Relaxed crystal structures

Ho2Zn(SO4)2(TeO3)2 (P-1), relaxed in r2SCAN:
{"group": "P-1", "cell": {"a": 5.227, "b": 7.779, "c": 8.06, "alpha": 64.27, "beta": 73.25, "gamma": 85.42}, "sites": [["Ho", "2i", 0.079, 0.2523, 0.5176], ["Zn", "1a", 0, 0, 0], ["Te", "2i", 0.4847, 0.7256, 0.1621], ["S", "2i", 0.2406, 0.7537, 0.7486], ["O", "2i", 0.1092, 0.5915, 0.7514], ["O", "2i", 0.1335, 0.77, 0.9303], ["O", "2i", 0.1789, 0.9247, 0.5869], ["O", "2i", 0.2482, 0.56, 0.3954], ["O", "2i", 0.2498, 0.923, 0.1683], ["O", "2i", 0.2787, 0.1947, 0.7459], ["O", "2i", 0.4691, 0.2675, 0.2864]]}

ZnTeO4 (P21/c), relaxed in r2SCAN:
{"group": "P2_1/c", "cell": {"a": 6.159, "b": 4.706, "c": 5.547, "beta": 122.81}, "sites": [["Te", "2a", 0, 0, 0], ["Zn", "2b", 0.5, 0, 0], ["O", "4e", 0.1429, 0.2762, 0.3174], ["O", "4e", 0.678, 0.3242, 0.3151]]}

TeO3 (Pnma), relaxed in r2SCAN:
{"group": "Pnma", "cell": {"a": 5.191, "b": 7.237, "c": 4.994}, "sites": [["Te", "4b", 0, 0, 0.5], ["O", "4c", 0.474, 0.25, 0.1231], ["O", "8d", 0.3093, 0.0608, 0.6847]]}

TeSO6 (C2/m), relaxed in r2SCAN:
{"group": "C2/m", "cell": {"a": 7.366, "b": 7.064, "c": 8.271, "beta": 88.27}, "sites": [["Te", "4e", 0.25, 0.25, 0], ["S", "4i", 0.2927, 0, 0.3225], ["O", "4g", 0, 0.3129, 0], ["O", "4i", 0.1962, 0, 0.9236], ["O", "8j", 0.2133, 0.1749, 0.2252], ["O", "4i", 0.4842, 0, 0.311], ["O", "4i", 0.1944, 0, 0.4713]]}

TeSO6 (P-1), relaxed in r2SCAN:
{"group": "P-1", "cell": {"a": 5.101, "b": 5.098, "c": 8.332, "alpha": 85.77, "beta": 91.95, "gamma": 87.69}, "sites": [["Te", "1c", 0, 0.5, 0], ["Te", "1d", 0.5, 0, 0], ["S", "2i", 0.3221, 0.2615, 0.3218], ["O", "2i", 0.6863, 0.3134, 0.0013], ["O", "2i", 0.1886, 0.2027, 0.9238], ["O", "2i", 0.0606, 0.3706, 0.2244], ["O", "2i", 0.4061, 0.0167, 0.2236], ["O", "2i", 0.5153, 0.452, 0.3128], ["O", "2i", 0.2334, 0.1488, 0.4686]]}

TeO3 (Fd-3m), relaxed in r2SCAN:
{"group": "Fd-3m", "origin": 2, "cell": {"a": 10}, "sites": [["Te", "16c", 0, 0, 0], ["O", "48f", 0.3223, 0.125, 0.125]]}

TeO3 (Cmcm), relaxed in r2SCAN:
{"group": "Cmcm", "cell": {"a": 7.168, "b": 12.257, "c": 7.251}, "sites": [["Te", "4b", 0, 0.5, 0], ["Te", "8d", 0.25, 0.25, 0], ["O", "8f", 0, 0.2121, 0.5622], ["O", "16h", 0.1939, 0.3988, 0.056], ["O", "4c", 0, 0.5503, 0.25], ["O", "8g", 0.1997, 0.2096, 0.25]]}

TeO3 (P63/mmc), relaxed in r2SCAN:
{"group": "P6_3/mmc", "cell": {"a": 7.11, "c": 18.819}, "sites": [["Te", "2a", 0, 0, 0], ["Te", "12k", 0.1663, 0.3326, 0.1531], ["O", "12k", 0.1317, 0.2634, 0.0541], ["O", "12k", 0.8688, 0.7376, 0.1736], ["O", "12k", 0.4637, 0.9274, 0.1325], ["O", "6h", 0.2086, 0.4172, 0.25]]}
